Relaxed structures from a DFT study of the gas-phase protolysis RuCp2 + HCOOH → Ru(HCOO)Cp + CpH

They can include metastable forms and fragments. Learned potentials proposed many of the starting structures.

A free molecule (6 C, 6 H, 2 O and 1 Ru atoms, singlet), relaxed in ωB97X-D3(BJ):
15
pbc="F F F"
Ru -0.347 0.191 -0.269
C 0.082 -1.156 1.269
H -0.672 -1.757 1.778
C 0.801 -1.54 0.08
H 0.681 -2.475 -0.467
C 1.656 -0.459 -0.278
H 2.308 -0.416 -1.15
C 1.467 0.592 0.69
H 1.959 1.565 0.677
C 0.519 0.148 1.663
H 0.151 0.721 2.513
O -1.379 0.324 -2.163
C -2.178 1.161 -1.647
H -2.992 1.594 -2.263
O -2.056 1.507 -0.436

The products' complex (11 C, 12 H, 2 O and 1 Ru atoms, singlet), relaxed in ωB97X-D3(BJ):
26
pbc="F F F"
Ru -0.121 -0.647 -0.511
C -0.248 2.352 0.683
H -0.849 3.281 0.691
C -0.034 1.846 2.091
H 0.576 2.364 2.835
C -0.678 0.68 2.269
H -0.7 0.092 3.19
C -1.367 0.281 1.017
H -2.267 -0.337 1.031
C -1.061 1.245 0.033
H -1.704 1.458 -0.824
C 1.794 0.008 0.137
H 1.922 0.724 0.946
C 1.705 -1.404 0.3
H 1.778 -1.949 1.24
C 1.551 -1.977 -1.019
H 1.407 -3.035 -1.241
C 1.543 -0.928 -1.964
H 1.376 -1.04 -3.036
C 1.658 0.315 -1.262
H 1.692 1.305 -1.715
O -1.537 -2.277 -0.301
C -2.198 -1.83 -1.277
H -3.106 -2.361 -1.626
O -1.822 -0.772 -1.851
H 0.691 2.605 0.162
